Relaxed structures from a DFT study of the aqueous cleavage of the Si-N bond of Si(OH)-NH at a corner of the cage Si4(NH)6, whose other corners bear H (a cluster model of silicon nitride) by OH⁻; 3 further explicit waters

They can include metastable forms and fragments. Learned potentials proposed many of the starting structures.

The reactants' complex (17 H, 6 N, 5 O and 4 Si atoms, charge -1, singlet), relaxed in B3LYP-D4 in a continuum of water:
32
pbc="F F F"
O -1.891 0.516 -1.286
Si -0.693 0.719 -0.272
N -0.537 2.358 0.349
Si 0.711 2.642 1.513
N 2.209 2.208 0.718
Si 2.268 0.561 0.164
N 1.947 -0.481 1.521
Si 0.447 -0.158 2.352
N 0.457 1.515 2.835
N -0.795 -0.35 1.143
N 0.914 0.374 -0.919
O -0.854 -2.975 0.058
O 0.585 -2.138 -2.212
O -1.46 -0.759 -3.553
O -3.332 -1.732 -0.821
H -2.611 -2.33 -0.538
H -1.429 2.796 0.589
H 0.754 4.026 2.022
H 3.043 2.522 1.22
H 3.553 0.237 -0.486
H 2.133 -1.473 1.349
H 0.251 -1.064 3.501
H 1.008 1.711 3.675
H -0.785 -2.093 0.507
H 1.05 0.893 -1.792
H -0.353 -2.831 -0.776
H -0.125 -1.801 -2.806
H 0.819 -1.32 -1.702
H -1.076 -0.135 -4.186
H -1.616 -0.224 -2.712
H -1.743 -0.334 1.533
H -2.849 -0.877 -0.988

The products' complex (17 H, 6 N, 5 O and 4 Si atoms, charge -1, singlet), relaxed in B3LYP-D4 in a continuum of water:
32
pbc="F F F"
O -0.919 0.923 1.797
Si -1.467 1.172 0.313
N -0.295 1.897 -0.753
Si 0.673 1.09 -1.933
N -0.373 -0.042 -2.73
Si -1.087 -1.199 -1.651
N 0.269 -2.06 -0.98
Si 1.948 -1.62 -1.085
N 1.936 0.103 -1.252
N 2.904 -2.075 0.259
N -1.982 -0.287 -0.489
O -2.012 2.065 3.891
O 1.782 1.039 1.719
O -2.774 2.206 0.472
O -0.321 -1.705 2.039
H -1.614 1.638 3.067
H 0.1 2.764 -0.381
H 1.272 2.093 -2.839
H -1.073 0.424 -3.313
H -1.993 -2.158 -2.317
H 0.109 -3.056 -0.814
H 2.602 -2.31 -2.228
H 2.864 0.531 -1.232
H 3.405 -2.962 0.249
H -2.66 -0.822 0.058
H 2.649 -1.806 1.208
H 1.922 0.751 0.798
H 0.788 1.029 1.802
H -3.207 2.458 -0.356
H -2.784 2.55 3.566
H -0.566 -0.739 2.01
H -0.096 -1.895 1.108

An intermediate (17 H, 6 N, 5 O and 4 Si atoms, charge -1, singlet), relaxed in B3LYP-D4 in a continuum of water:
32
pbc="F F F"
O -2.347 -1.54 0.214
Si -0.91 -0.712 0.596
N 0.502 -1.57 1.278
Si 2.076 -0.962 0.935
N 2.423 -1.238 -0.751
Si 1.242 -0.468 -1.775
N 1.322 1.25 -1.491
Si 0.917 1.661 0.149
N 2.018 0.789 1.201
N -0.68 1.062 0.47
N -0.291 -1.008 -1.195
O -1.619 -0.434 2.237
O -2.12 -0.201 -3.078
O 0.406 0.786 3.681
O -2.404 2.107 -1.514
H -2.385 -1.848 -0.702
H 0.393 -1.723 2.281
H 3.123 -1.54 1.802
H 3.401 -1.084 -1.007
H 1.484 -0.768 -3.204
H 0.865 1.828 -2.2
H 1.001 3.117 0.39
H 2.945 1.221 1.264
H -1.08 1.51 1.297
H -0.334 -2.024 -1.331
H -2.077 -1.21 2.588
H -1.46 -0.508 -2.372
H -2.869 -0.811 -3.005
H 1.044 0.858 2.935
H -0.368 0.332 3.266
H -1.796 1.765 -0.806
H -2.423 1.363 -2.154
